Relaxed point defects in CuGePS (Pca21)

Each is one defect in a periodic cell, named by the atoms that it adds and removes. Nearby atoms may have rearranged, and its site needn't be the most stable one. Unless it was free, the lattice is the bulk crystal's, which may come from another functional.

One interstitial Cu atom (Cu17Ge16P16S16, charge +1), loosely relaxed in r2SCAN:
65
Lattice="-6.4753 -7.4856 6.1819 6.4753 -7.4856 6.1819 -6.4753 7.4856 6.1819" pbc="T T T"
S 0.507 -2.838 2.371
Ge -0.484 -0.966 3.018
P -3.703 -6.469 5.382
S -3.661 -2.843 5.449
P -0.487 -1.037 5.379
P -3.735 1.022 5.372
S -0.474 -4.661 5.463
Ge -5.927 -6.614 6.067
Ge 0.508 -6.541 6.11
Ge -2.702 -0.948 6.106
Ge -5.957 0.966 6.103
Cu 3.717 -4.73 6.22
Cu -2.624 -4.75 6.279
Cu 0.587 -2.76 6.275
Cu -5.744 -2.591 6.253
Cu -2.682 2.747 6.281
Cu -5.869 4.712 6.284
Cu -7.179 -4.205 7.45
P -2.713 -8.528 8.471
P 3.775 -8.535 8.466
P -5.945 -6.461 8.452
P 0.522 -6.447 8.468
S -2.713 -4.662 8.548
S 0.509 -2.848 8.545
P -2.685 -1.025 8.465
P -5.945 1.06 8.465
S 0.524 -10.302 8.552
S 3.705 -4.647 8.574
S -5.897 -2.748 8.577
S -2.774 2.843 8.55
Ge -0.489 -8.432 9.185
Ge 2.734 -6.58 9.194
Ge -3.711 -6.532 9.194
Ge -0.469 -0.97 9.197
Ge -6.978 -0.897 9.202
Ge -3.725 0.946 9.186
Cu -3.823 -10.227 9.369
Cu 2.678 -10.246 9.361
Cu -0.561 -4.732 9.374
Cu -3.706 -2.767 9.385
Cu -7.05 2.759 9.371
Cu -7.134 -4.964 9.65
S -0.435 -12.224 11.514
P -0.504 -8.49 11.544
P -3.752 0.987 11.546
S -3.737 -10.301 11.637
P -3.724 -6.452 11.559
S -0.481 -4.649 11.647
S -3.708 -2.856 11.647
S -10.194 -2.839 11.643
P -0.503 -1.089 11.552
P -6.967 -1.041 11.561
S -6.953 -4.67 11.79
Ge -2.72 -8.437 12.288
Ge -5.927 -6.571 12.315
Ge -9.186 -0.972 12.291
Ge -2.717 -0.979 12.287
Cu -2.631 -4.745 12.464
Cu -5.846 -2.732 12.46
P -2.711 -8.524 14.652
P -5.928 -6.478 14.665
S -2.729 -4.656 14.738
Ge -3.71 -6.535 15.386
Cu -7.076 -4.716 15.376
Cu -3.831 -10.211 15.561

One interstitial Ge atom (Cu16Ge17P16S16, charge +2), loosely relaxed in r2SCAN:
65
Lattice="-6.4753 -7.4856 6.1819 6.4753 -7.4856 6.1819 -6.4753 7.4856 6.1819" pbc="T T T"
S 0.496 -2.845 2.385
Ge -0.493 -0.973 3.024
P 2.733 -6.47 5.388
S -3.718 -2.804 5.427
P -0.517 -1.043 5.382
P -3.756 1.044 5.377
S -0.446 -4.657 5.456
Ge -6.033 -6.6 6.082
Ge 0.523 -6.546 6.126
Ge -2.719 -0.899 6.129
Ge -5.977 0.992 6.113
Cu -2.55 -4.815 6.199
Cu -6.004 -2.673 6.175
Cu 3.79 -4.734 6.28
Cu 0.59 -2.745 6.275
Cu -2.651 2.744 6.28
Cu -5.878 4.738 6.292
Ge -4.654 -4.306 7.357
P -5.947 -6.438 8.449
S 0.478 -10.33 8.549
P -2.714 -8.583 8.471
P 3.759 -8.539 8.483
P 0.54 -6.463 8.476
S 0.531 -2.817 8.541
P -2.737 -1.057 8.476
P -5.95 1.097 8.47
S -2.575 -4.742 8.644
S 3.73 -4.665 8.551
S -6.095 -2.724 8.586
S -2.75 2.812 8.555
Ge -0.493 -8.439 9.176
Ge -3.725 -6.644 9.245
Ge 2.759 -6.552 9.198
Ge -0.504 -0.968 9.19
Ge -7.046 -0.78 9.243
Ge -3.741 0.943 9.21
Cu 2.629 -10.281 9.298
Cu -3.825 -10.275 9.377
Cu -7.075 -4.746 9.377
Cu -0.386 -4.701 9.445
Cu -3.845 -2.813 9.363
Cu -7.071 2.776 9.372
P -0.569 -8.423 11.528
P -0.543 -1.084 11.549
P -10.266 0.971 11.528
S -0.543 -12.165 11.626
S -3.737 -10.327 11.649
P -3.765 -6.458 11.589
S -6.98 -4.651 11.645
S -3.757 -2.857 11.645
P -6.999 -1.021 11.577
S -0.501 -4.618 11.681
S -10.213 -2.86 11.653
Ge -2.769 -8.446 12.304
Ge -6 -6.532 12.29
Ge -9.224 -0.991 12.295
Ge -2.757 -0.979 12.296
Cu -2.661 -4.739 12.462
Cu -5.91 -2.754 12.454
P -2.749 -8.522 14.665
P -6 -6.452 14.65
S -2.742 -4.672 14.739
Ge -3.774 -6.539 15.344
Cu -7.078 -4.729 15.54
Cu -3.8 -10.257 15.565

One interstitial Ge atom (Cu16Ge17P16S16, charge +1, atomic moments summing to 0.6 μB), loosely relaxed in r2SCAN:
65
Lattice="-6.4753 -7.4856 6.1819 6.4753 -7.4856 6.1819 -6.4753 7.4856 6.1819" pbc="T T T"
S 0.497 -2.849 2.39
Ge -0.486 -0.966 3.026
P 2.72 -6.475 5.39
S -0.429 -4.652 5.448
S -3.726 -2.852 5.446
P -0.533 -1.04 5.384
P -3.757 1.082 5.364
Ge -6.016 -6.586 6.092
Ge 0.508 -6.552 6.132
Ge -2.751 -0.895 6.115
Ge -5.971 1 6.111
Cu -2.52 -4.852 6.209
Cu -6.029 -2.693 6.173
Cu 3.766 -4.736 6.279
Cu 0.589 -2.736 6.273
Cu -2.637 2.744 6.29
Cu -5.881 4.736 6.295
Ge -4.632 -4.315 7.328
P -2.71 -8.583 8.467
P 3.758 -8.54 8.491
P 0.551 -6.456 8.48
P -5.938 -6.426 8.458
S 3.735 -4.657 8.549
S 0.532 -2.808 8.536
P -2.732 -1.047 8.469
P -5.946 1.089 8.469
S 0.484 -10.323 8.556
S -2.547 -4.758 8.636
S -6.065 -2.728 8.583
S -2.754 2.816 8.559
Ge -0.494 -8.43 9.178
Ge -3.713 -6.641 9.246
Ge 2.765 -6.542 9.204
Ge -0.511 -0.965 9.197
Ge -7.055 -0.799 9.242
Ge -3.742 0.939 9.213
Cu 2.634 -10.29 9.313
Cu -3.818 -2.813 9.344
Cu -3.826 -10.267 9.373
Cu -7.07 -4.735 9.378
Cu -0.369 -4.694 9.442
Cu -7.065 2.767 9.366
P -0.565 -8.423 11.531
P -10.253 0.966 11.531
S -0.571 -12.172 11.628
S -3.741 -10.319 11.646
P -3.769 -6.45 11.584
S -6.975 -4.643 11.646
S -10.223 -2.907 11.647
S -3.754 -2.854 11.636
P -0.533 -1.072 11.558
P -7.003 -1.019 11.585
S -0.513 -4.615 11.681
Ge -2.774 -8.433 12.307
Ge -6.013 -6.537 12.286
Ge -9.235 -1.023 12.28
Ge -2.754 -0.978 12.301
Cu -2.669 -4.737 12.466
Cu -5.903 -2.751 12.46
P -6.023 -6.446 14.642
P -2.772 -8.5 14.665
S -2.743 -4.681 14.742
Ge -3.805 -6.536 15.351
Cu -7.083 -4.719 15.538
Cu -3.803 -10.252 15.558

P in place of one S atom (Cu16Ge16P17S15, charge -1), relaxed in r2SCAN:
64
Lattice="-6.4753 -7.4856 6.1819 6.4753 -7.4856 6.1819 -6.4753 7.4856 6.1819" pbc="T T T"
S 0.487 -2.834 2.375
Ge -0.497 -0.951 3.015
P 2.717 -6.451 5.377
P -3.764 -6.448 5.376
S -3.725 -2.837 5.449
P -0.514 -1.022 5.383
P -3.754 1.026 5.385
S -0.493 -4.646 5.47
Ge -5.983 -6.522 6.117
Ge 0.49 -6.538 6.11
Ge -2.74 -0.963 6.115
Ge -5.974 0.945 6.132
Cu -2.66 -4.737 6.278
Cu 3.822 -4.738 6.281
Cu -5.893 -2.74 6.295
Cu 0.584 -2.742 6.275
Cu -2.655 2.746 6.281
Cu -5.894 4.74 6.278
P -2.736 -8.514 8.471
P 3.752 -8.509 8.475
P -5.978 -6.445 8.486
P 0.511 -6.449 8.474
P -5.926 -2.914 8.523
P -2.717 -1.048 8.482
P -5.984 1.024 8.488
S 0.477 -10.301 8.559
S -2.726 -4.66 8.561
S 3.731 -4.653 8.566
S 0.49 -2.819 8.557
S -2.757 2.825 8.564
Ge -0.518 -8.416 9.206
Ge -3.745 -6.526 9.194
Ge 2.731 -6.526 9.199
Ge -6.929 -1.045 9.16
Ge -0.495 -0.929 9.192
Ge -3.76 0.938 9.19
Cu -3.824 -10.234 9.37
Cu 2.649 -10.225 9.358
Cu -7.05 -4.688 9.354
Cu -0.573 -4.728 9.374
Cu -3.846 -2.745 9.366
Cu -7.061 2.755 9.375
P -6.994 -1.021 11.55
S -0.499 -12.138 11.635
P -0.514 -8.526 11.565
P -3.751 -6.455 11.56
S -6.972 -4.655 11.644
P -0.514 -1.026 11.561
S -3.729 -10.314 11.65
S -0.488 -4.658 11.653
S -10.206 -2.83 11.655
S -3.72 -2.83 11.654
Ge -2.737 -8.436 12.316
Ge -5.974 -6.522 12.298
Ge -9.204 -0.944 12.285
Ge -2.737 -0.948 12.292
Cu -2.652 -4.736 12.457
Cu -5.9 -2.745 12.455
P -2.722 -8.504 14.671
P -5.95 -6.426 14.659
S -2.745 -4.637 14.737
Ge -3.731 -6.524 15.373
Cu -7.069 -4.725 15.546
Cu -3.82 -10.233 15.554

P in place of one Cu atom (Cu15Ge16P17S16, charge +2), loosely relaxed in r2SCAN:
64
Lattice="-6.4753 -7.4856 6.1819 6.4753 -7.4856 6.1819 -6.4753 7.4856 6.1819" pbc="T T T"
S 0.492 -2.832 2.39
Ge -0.501 -0.948 3.009
P 2.673 -6.459 5.398
P -3.787 -6.421 5.38
S -3.608 -2.702 5.449
P -0.471 -1.016 5.371
P -3.716 1.118 5.363
S -0.525 -4.657 5.485
Ge -6 -6.648 6.098
Ge 0.46 -6.549 6.124
Ge -2.638 -0.777 6.149
P -5.806 -2.894 6.233
Ge -5.9 0.999 6.162
Cu -2.685 -4.706 6.287
Cu 3.681 -4.721 6.337
Cu 0.569 -2.759 6.277
Cu -2.596 2.819 6.258
Cu -5.88 4.65 6.292
P -2.709 -8.527 8.483
P 3.754 -8.502 8.462
P -5.947 -6.464 8.452
P 0.51 -6.462 8.494
S -5.998 -2.748 8.477
P -2.714 -1.003 8.485
P -5.941 1.093 8.505
S -2.772 2.861 8.525
S -2.746 -4.643 8.558
S 3.733 -4.624 8.58
S 0.496 -2.858 8.55
Ge -0.459 -8.49 9.165
Ge -3.714 -6.54 9.19
Ge 2.747 -6.518 9.181
Ge -0.482 -0.981 9.207
Ge -7.031 -0.826 9.221
Ge -3.718 0.983 9.226
Cu -7.037 -4.731 9.325
Cu -3.811 -2.748 9.347
Cu -3.826 -10.228 9.369
Cu 2.651 -10.229 9.368
Cu -0.588 -4.738 9.37
Cu -7.067 2.78 9.398
S -0.755 -12.441 11.523
S -3.748 -10.32 11.644
P -0.479 -8.492 11.6
P -3.677 -6.463 11.554
S -6.924 -4.654 11.6
S -0.505 -4.69 11.647
S -3.759 -2.83 11.624
P -7.01 -1.054 11.571
P -0.52 -1.145 11.567
S -10.217 -2.81 11.655
Ge -2.76 -8.474 12.339
Ge -5.912 -6.534 12.266
Ge -2.749 -0.955 12.276
Ge -9.231 -0.933 12.294
Cu -2.667 -4.706 12.466
Cu -5.894 -2.76 12.463
P -5.958 -6.482 14.628
P -2.755 -8.509 14.688
S -2.741 -4.634 14.747
S -5.959 -2.896 14.746
Ge -3.753 -6.501 15.382
Cu -7.101 -4.777 15.47
Cu -3.84 -10.23 15.567

P in place of one Ge atom (Cu16Ge15P17S16, charge +1), relaxed in r2SCAN:
64
Lattice="-6.4753 -7.4856 6.1819 6.4753 -7.4856 6.1819 -6.4753 7.4856 6.1819" pbc="T T T"
S 0.493 -2.839 2.372
Ge -0.505 -0.962 2.992
P -3.849 -6.456 5.409
P 2.722 -6.438 5.374
P -0.5 -1.029 5.368
P -3.747 1.041 5.384
S -0.539 -4.658 5.481
S -3.733 -2.822 5.462
P -5.965 -6.538 6.092
Ge 0.494 -6.524 6.116
Ge -2.728 -0.946 6.107
Ge -5.97 0.959 6.118
Cu -2.713 -4.752 6.277
Cu 3.852 -4.736 6.28
Cu 0.581 -2.757 6.279
Cu -5.886 -2.75 6.282
Cu -2.633 2.75 6.282
Cu -5.889 4.757 6.273
P -5.965 -6.449 8.372
P -2.73 -8.518 8.481
P 3.744 -8.519 8.477
P 0.516 -6.452 8.481
P -2.716 -1.035 8.479
P -5.958 1.045 8.481
S 0.489 -10.325 8.568
S -2.74 -4.638 8.559
S 3.728 -4.648 8.558
S -5.98 -2.815 8.555
S 0.487 -2.825 8.569
S -2.734 2.84 8.569
Ge -0.499 -8.437 9.202
Ge -3.729 -6.517 9.17
Ge 2.742 -6.529 9.204
Ge -6.982 -0.937 9.2
Ge -0.481 -0.927 9.184
Ge -3.731 0.954 9.194
Cu -7.046 -4.74 9.316
Cu -3.826 -10.236 9.373
Cu 2.652 -10.234 9.372
Cu -0.583 -4.735 9.371
Cu -3.823 -2.746 9.372
Cu -7.061 2.754 9.378
P -3.753 -6.452 11.545
P -0.521 -8.52 11.564
S -6.956 -4.655 11.599
S -10.201 -2.846 11.647
P -7 -1.022 11.566
P -0.459 -0.965 11.591
S -0.415 -12.256 11.679
S -3.716 -10.336 11.655
S -0.499 -4.647 11.652
S -3.707 -2.81 11.652
Ge -2.746 -8.439 12.293
Ge -5.97 -6.529 12.261
Ge -9.226 -0.972 12.307
Ge -2.736 -0.922 12.307
Cu -2.662 -4.736 12.463
Cu -5.892 -2.752 12.457
P -5.964 -6.436 14.624
P -2.732 -8.518 14.665
S -2.75 -4.648 14.749
Ge -3.758 -6.523 15.362
Cu -3.826 -10.236 15.553
Cu -7.055 -4.735 15.561

Cu in place of one S atom (Cu17Ge16P16S15, charge +1), loosely relaxed in r2SCAN:
64
Lattice="-6.4753 -7.4856 6.1819 6.4753 -7.4856 6.1819 -6.4753 7.4856 6.1819" pbc="T T T"
S 0.475 -2.813 2.385
Ge -0.529 -0.92 3.034
P -3.742 -6.454 5.37
P 2.701 -6.439 5.387
P -0.517 -1.016 5.399
P -3.775 1.059 5.387
S -0.48 -4.648 5.466
S -3.674 -2.839 5.499
Cu -5.848 -2.783 5.875
Ge 0.479 -6.552 6.092
Ge -5.962 -6.521 6.104
Ge -2.738 -0.909 6.117
Ge -5.991 0.99 6.131
Cu -2.613 -4.762 6.257
Cu 3.761 -4.713 6.294
Cu 0.578 -2.741 6.28
Cu -2.686 2.772 6.294
Cu -5.909 4.743 6.287
Cu -5.735 -3.178 8.389
P -2.745 -8.522 8.454
P 3.722 -8.495 8.494
P -5.946 -6.385 8.475
P 0.473 -6.411 8.459
S -2.807 -4.647 8.524
P -2.729 -0.981 8.481
P -6.006 0.992 8.494
S 0.482 -10.297 8.589
S 3.71 -4.627 8.568
S 0.484 -2.801 8.557
S -2.75 2.849 8.573
Ge -6.826 -1.188 9.091
Ge -0.525 -8.407 9.182
Ge -3.737 -6.554 9.229
Ge 2.695 -6.512 9.208
Ge -0.491 -0.92 9.221
Ge -3.78 0.991 9.206
Cu -0.625 -4.675 9.338
Cu -3.84 -10.23 9.365
Cu 2.643 -10.232 9.392
Cu -7.054 2.754 9.365
Cu -7.208 -4.905 9.493
Cu -3.508 -2.77 9.498
P -0.549 -8.457 11.549
P -6.992 -1.049 11.51
S -3.746 -10.305 11.646
P -3.752 -6.445 11.588
S -0.506 -4.628 11.632
S -10.23 -2.826 11.648
P -0.524 -1.016 11.586
S -0.545 -12.132 11.691
S -6.984 -4.628 11.694
S -3.753 -2.824 11.697
Ge -2.759 -8.441 12.326
Ge -5.973 -6.521 12.315
Ge -9.206 -0.96 12.265
Ge -2.754 -0.922 12.308
Cu -2.649 -4.729 12.47
Cu -5.922 -2.718 12.5
P -2.659 -8.532 14.671
P -5.937 -6.442 14.676
S -2.749 -4.632 14.747
Ge -3.689 -6.542 15.376
Cu -3.842 -10.198 15.549
Cu -7.065 -4.73 15.561

Cu in place of one S atom (Cu17Ge16P16S15, charge -1), loosely relaxed in r2SCAN:
64
Lattice="-6.4753 -7.4856 6.1819 6.4753 -7.4856 6.1819 -6.4753 7.4856 6.1819" pbc="T T T"
Ge -0.23 -0.902 2.901
P -3.749 -6.433 5.349
P -0.574 -1.038 5.343
P 2.69 -6.464 5.402
P -3.79 1.011 5.388
S -0.472 -4.655 5.473
S -3.702 -2.845 5.511
Cu -5.887 -2.778 5.844
Ge 0.468 -6.563 6.1
Ge -5.971 -6.371 6.125
Ge -2.729 -0.933 6.153
Ge -5.993 0.963 6.155
Cu -2.609 -4.761 6.279
Cu 3.725 -4.707 6.282
Cu 0.531 -2.71 6.317
Cu -2.735 2.748 6.283
Cu -5.922 4.731 6.326
P -5.736 -5.577 8.284
Cu -5.771 -3.308 8.395
P -2.84 -8.472 8.468
P 3.845 -8.532 8.54
P 0.51 -6.455 8.466
P -2.742 -0.991 8.515
P -6.02 0.903 8.51
S 0.471 -10.262 8.575
S 3.614 -4.667 8.561
S -2.527 -4.62 8.562
S 0.517 -2.764 8.596
S -2.776 2.832 8.56
S -6.014 4.437 8.578
Ge -6.795 -1.285 9.08
Ge -0.586 -8.396 9.177
Ge 2.727 -6.624 9.208
Ge -3.754 -6.392 9.164
Ge -3.794 0.972 9.22
Ge -0.497 -0.908 9.279
Cu -3.879 -10.236 9.353
Cu 2.644 -10.22 9.395
Cu -0.434 -4.7 9.419
Cu -7.113 2.616 9.382
Cu -3.47 -2.81 9.503
Cu -7.37 -4.977 9.581
S -0.626 -12.092 11.546
P -0.579 -8.454 11.544
P -7.017 -1.055 11.512
S -3.789 -10.297 11.645
P -3.794 -6.438 11.552
S -7.014 -4.656 11.75
S -0.508 -4.643 11.683
S -10.245 -2.823 11.655
S -3.748 -2.815 11.702
P -0.491 -0.961 11.67
Ge -2.788 -8.429 12.304
Ge -6.013 -6.593 12.29
Ge -9.238 -0.945 12.274
Ge -2.739 -0.924 12.38
Cu -2.678 -4.743 12.472
Cu -5.927 -2.722 12.484
P -2.632 -8.545 14.65
P -5.924 -6.472 14.656
S -2.782 -4.646 14.747
Ge -3.682 -6.57 15.369
Cu -7.068 -4.737 15.443
Cu -3.813 -10.188 15.565

Cu in place of one S atom (Cu17Ge16P16S15, charge -3), loosely relaxed in r2SCAN:
64
Lattice="-6.4753 -7.4856 6.1819 6.4753 -7.4856 6.1819 -6.4753 7.4856 6.1819" pbc="T T T"
S 0.492 -2.858 2.397
Ge -0.515 -0.957 3.055
P 2.668 -6.291 5.348
P -3.712 -6.455 5.363
S -0.528 -4.584 5.441
P -0.486 -0.991 5.438
P -3.786 1.029 5.391
S -3.769 -2.782 5.528
Ge -5.947 -6.534 6.087
Ge 0.467 -6.489 6.091
Ge -6.009 0.966 6.14
Cu -2.659 -4.713 6.215
Cu -5.924 -2.596 6.231
Ge -2.726 -0.914 6.159
Cu 3.904 -4.747 6.312
Cu 0.586 -2.734 6.288
Cu -2.795 2.803 6.266
Cu -5.951 4.852 6.297
P 3.79 -8.497 8.438
Ge -6.503 -1.712 8.373
P -2.744 -8.492 8.509
P -5.947 -6.454 8.469
P 0.553 -6.384 8.48
S -2.692 -4.67 8.498
P -2.719 -0.98 8.521
P -6.023 0.767 8.474
S -2.707 2.84 8.542
S 3.715 -4.64 8.57
S 0.516 -2.774 8.578
S 0.498 -10.23 8.686
Ge -0.54 -8.302 9.198
Ge 2.762 -6.566 9.22
Ge -3.74 -6.503 9.232
Ge -3.82 1.018 9.216
Ge -0.476 -0.893 9.26
Cu -7.015 2.615 9.337
Cu -3.812 -10.241 9.363
Cu 2.712 -10.187 9.42
Cu -7.179 -4.913 9.438
Cu -0.542 -4.671 9.387
Cu -3.582 -2.796 9.405
Cu -5.984 -2.83 10.33
P -7.027 -0.901 11.415
P -0.618 -8.424 11.496
S -3.993 -3.291 11.548
S -3.748 -10.438 11.644
P -3.768 -6.425 11.577
S -10.266 -2.756 11.642
P -0.636 -0.936 11.599
S -0.435 -12.073 11.709
S -7.1 -4.614 11.67
S -0.48 -4.598 11.678
Ge -3.024 -1.067 12.156
Ge -2.853 -8.491 12.277
Ge -5.974 -6.461 12.32
Ge -9.141 -0.931 12.314
Cu -2.566 -4.855 12.546
Cu -6.037 -2.501 12.694
P -2.472 -8.612 14.593
P -5.866 -6.431 14.693
S -2.745 -4.659 14.786
Ge -3.576 -6.657 15.381
Cu -3.786 -10.157 15.53
Cu -7.017 -4.726 15.588

Cu in place of one P atom (Cu17Ge16P15S16, charge -2), loosely relaxed in r2SCAN:
64
Lattice="-6.4753 -7.4856 6.1819 6.4753 -7.4856 6.1819 -6.4753 7.4856 6.1819" pbc="T T T"
S 0.44 -2.812 2.401
Ge -0.515 -0.831 3.028
P 2.734 -6.49 5.373
P -3.801 -6.438 5.369
P -0.566 -1.11 5.399
P -3.739 1.007 5.355
S -0.466 -4.678 5.47
S -3.751 -2.852 5.471
Ge 0.517 -6.559 6.107
Ge -2.746 -0.977 6.13
Ge -5.961 0.965 6.095
Ge -6.053 -6.408 6.215
Cu 3.829 -4.732 6.185
Cu -5.93 -2.774 6.249
Cu -2.633 2.726 6.236
Cu -2.642 -4.748 6.283
Cu 0.592 -2.778 6.297
Cu -5.894 4.772 6.299
S 0.436 -10.318 8.528
P 3.711 -8.633 8.488
P -2.793 -8.382 8.503
P 0.531 -6.473 8.474
Cu -5.994 -6.428 8.479
S 3.741 -4.753 8.476
S -5.958 -2.881 8.546
P -2.725 -1.024 8.482
P -5.95 1.028 8.472
S -2.791 2.86 8.518
S -2.561 -4.57 8.57
S 0.595 -2.818 8.574
Ge -0.558 -8.43 9.178
Ge 2.744 -6.646 9.173
Ge -3.846 -6.313 9.18
Ge -6.943 -0.967 9.197
Ge -0.488 -0.977 9.218
Ge -3.724 0.963 9.192
Cu -3.845 -10.173 9.33
Cu 2.576 -10.319 9.372
Cu -0.452 -4.723 9.397
Cu -3.784 -2.764 9.355
Cu -7.039 2.751 9.359
Cu -7.292 -4.448 9.509
S -0.536 -12.074 11.482
P -0.483 -0.973 11.549
S -3.733 -10.302 11.625
P -0.496 -8.506 11.551
P -3.69 -6.469 11.572
S -3.731 -2.842 11.644
P -7.007 -1.042 11.565
S -6.911 -4.715 11.682
S -0.475 -4.633 11.666
S -10.184 -2.829 11.674
Ge -2.712 -8.435 12.289
Ge -5.921 -6.646 12.266
Ge -2.696 -0.982 12.305
Ge -9.244 -0.903 12.317
Cu -5.889 -2.751 12.449
Cu -2.645 -4.731 12.472
P -5.94 -6.501 14.626
P -2.678 -8.55 14.654
S -2.742 -4.683 14.757
Ge -3.716 -6.573 15.404
Cu -7.093 -4.775 15.409
Cu -3.711 -10.293 15.574

Cu in place of one P atom (Cu17Ge16P15S16, charge -4), loosely relaxed in r2SCAN:
64
Lattice="-6.4753 -7.4856 6.1819 6.4753 -7.4856 6.1819 -6.4753 7.4856 6.1819" pbc="T T T"
S 0.461 -2.636 2.397
Ge -0.31 -0.473 2.881
P -0.567 -1.027 5.318
P -3.907 -6.473 5.432
S -3.71 -2.84 5.443
P -3.774 1.026 5.356
S -0.466 -4.676 5.467
Ge 0.463 -6.611 6.107
Ge -2.737 -0.945 6.109
Cu 3.74 -4.766 6.232
Cu -5.927 -2.899 6.17
Ge -5.98 1.011 6.155
Cu -2.684 2.757 6.236
Cu -2.587 -4.808 6.265
Cu 0.531 -2.72 6.271
Cu -5.936 4.764 6.297
Ge -6.198 -6.473 6.425
Cu -4.64 -5.059 7.569
S -5.839 -3.382 8.416
P 3.838 -8.532 8.466
P 0.528 -6.506 8.472
S 3.676 -4.724 8.521
S 0.565 -2.783 8.546
P -2.795 -1.031 8.469
P -5.976 1.289 8.461
S -2.749 2.861 8.525
S 0.523 -10.312 8.556
P -2.747 -8.505 8.574
S -2.526 -4.703 8.63
Ge -6.709 -1.013 9.108
Ge -0.528 -8.459 9.236
Ge -3.978 -6.588 9.235
Ge 2.726 -6.639 9.173
Ge -0.558 -0.966 9.215
Ge -3.792 1.003 9.159
Cu 2.695 -10.22 9.347
Cu -3.758 -2.832 9.338
Cu -3.852 -10.251 9.384
Cu -0.377 -4.717 9.389
Cu -7.105 2.982 9.372
Cu -7.282 -4.689 9.489
S -0.634 -12.163 11.511
P -7.095 -1.02 11.535
P -0.551 -1.015 11.532
P -3.801 0.976 11.54
P -0.489 -8.529 11.621
P -3.736 -6.499 11.616
S -0.513 -4.617 11.642
S -3.803 -2.856 11.64
S -3.768 -10.311 11.678
S -6.946 -4.733 11.689
S -10.22 -2.798 11.679
Ge -5.961 -6.64 12.343
Ge -2.748 -0.996 12.285
Ge -2.725 -8.453 12.372
Ge -9.25 -0.892 12.393
Cu -2.686 -4.728 12.465
Cu -5.975 -2.723 12.452
P -2.58 -8.507 14.708
P -5.967 -6.494 14.674
S -2.775 -4.676 14.754
Ge -3.717 -6.601 15.434
Cu -7.067 -4.742 15.44
Cu -3.732 -10.214 15.575

Cu in place of one Ge atom (Cu17Ge15P16S16, charge -3), relaxed in r2SCAN:
64
Lattice="-6.4753 -7.4856 6.1819 6.4753 -7.4856 6.1819 -6.4753 7.4856 6.1819" pbc="T T T"
S 0.485 -2.814 2.378
Ge -0.452 -0.871 3.008
P -3.844 -6.451 5.414
P 2.747 -6.459 5.388
P -0.527 -1.029 5.378
P -3.761 1.025 5.359
S -0.472 -4.654 5.458
S -3.744 -2.839 5.476
Cu -5.966 -6.542 6.118
Ge 0.52 -6.543 6.084
Ge -2.742 -0.962 6.106
Ge -5.986 0.959 6.095
Cu -5.942 -2.773 6.243
Cu -2.644 -4.766 6.262
Cu 3.862 -4.746 6.264
Cu 0.575 -2.741 6.275
Cu -2.681 2.749 6.266
Cu -5.909 4.751 6.269
P -5.959 -6.443 8.365
S 0.498 -10.303 8.546
P -2.73 -8.496 8.452
P 3.785 -8.518 8.455
P 0.519 -6.446 8.457
S -5.989 -2.848 8.545
P -2.72 -1.032 8.472
P -5.959 1.029 8.468
S -2.758 2.833 8.544
S -2.747 -4.672 8.557
S 3.748 -4.654 8.563
S 0.489 -2.825 8.551
Ge -0.513 -8.43 9.18
Ge -3.823 -6.535 9.199
Ge 2.75 -6.542 9.167
Ge -6.969 -0.968 9.191
Ge -3.731 0.951 9.204
Ge -0.516 -0.965 9.293
Cu -3.817 -10.221 9.364
Cu 2.671 -10.226 9.367
Cu -7.023 -4.777 9.41
Cu -0.579 -4.734 9.367
Cu -3.819 -2.755 9.363
Cu -7.054 2.757 9.36
S -0.514 -12.107 11.637
P -0.507 -8.511 11.552
P -3.747 -6.457 11.568
S -0.491 -4.64 11.648
S -3.752 -2.847 11.65
P -6.99 -1.038 11.551
P -0.468 -0.945 11.6
S -3.745 -10.301 11.651
S -6.972 -4.668 11.691
S -10.2 -2.815 11.653
Ge -2.656 -0.984 12.247
Ge -9.237 -0.872 12.249
Ge -2.732 -8.433 12.289
Ge -5.965 -6.555 12.338
Cu -2.658 -4.735 12.456
Cu -5.897 -2.743 12.457
P -2.721 -8.508 14.653
P -5.957 -6.468 14.69
S -2.746 -4.661 14.736
Ge -3.722 -6.54 15.472
Cu -3.814 -10.236 15.55
Cu -7.064 -4.732 15.568

Cu in place of one Ge atom (Cu17Ge15P16S16, charge -2, atomic moments summing to 0.8 μB), loosely relaxed in r2SCAN:
64
Lattice="-6.4753 -7.4856 6.1819 6.4753 -7.4856 6.1819 -6.4753 7.4856 6.1819" pbc="T T T"
S 0.489 -2.818 2.382
Ge -0.451 -0.878 3.012
P 2.758 -6.468 5.382
P -3.864 -6.431 5.415
P -0.521 -1.038 5.379
P -3.756 1.028 5.362
S -0.48 -4.663 5.459
S -3.742 -2.839 5.475
Cu -6 -6.537 6.12
Ge 0.525 -6.547 6.095
Ge -2.74 -0.959 6.109
Ge -5.986 0.963 6.095
Cu -5.929 -2.775 6.237
Cu -2.642 -4.759 6.261
Cu 3.881 -4.734 6.257
Cu 0.582 -2.757 6.268
Cu -2.677 2.757 6.262
Cu -5.905 4.742 6.272
P -5.959 -6.448 8.378
S 0.496 -10.302 8.546
P -2.734 -8.494 8.46
P 3.785 -8.526 8.461
P 0.523 -6.445 8.463
S -5.991 -2.844 8.544
S 0.496 -2.833 8.547
P -2.718 -1.035 8.473
P -5.957 1.033 8.468
S -2.751 2.836 8.541
S -2.746 -4.668 8.561
S 3.756 -4.658 8.554
Ge -0.511 -8.428 9.182
Ge -3.817 -6.53 9.203
Ge 2.757 -6.546 9.169
Ge -6.968 -0.962 9.197
Ge -3.728 0.95 9.197
Ge -0.51 -0.973 9.285
Cu -3.82 -10.229 9.364
Cu 2.666 -10.232 9.368
Cu -7.022 -4.769 9.408
Cu -0.579 -4.733 9.368
Cu -3.824 -2.757 9.36
Cu -7.057 2.759 9.358
S -0.488 -12.1 11.619
S -3.729 -10.319 11.648
P -0.508 -8.508 11.556
P -3.751 -6.458 11.571
S -10.202 -2.814 11.648
S -3.763 -2.842 11.646
P -7.005 -1.028 11.562
P -0.467 -0.959 11.594
S -6.968 -4.666 11.688
S -0.494 -4.637 11.65
Ge -2.734 -8.43 12.296
Ge -5.971 -6.555 12.332
Ge -2.657 -0.994 12.258
Ge -9.26 -0.873 12.261
Cu -2.663 -4.728 12.448
Cu -5.905 -2.74 12.456
P -2.723 -8.502 14.662
P -5.964 -6.469 14.687
S -2.744 -4.657 14.733
Cu -3.808 -10.242 15.544
Ge -3.73 -6.527 15.463
Cu -7.076 -4.729 15.565
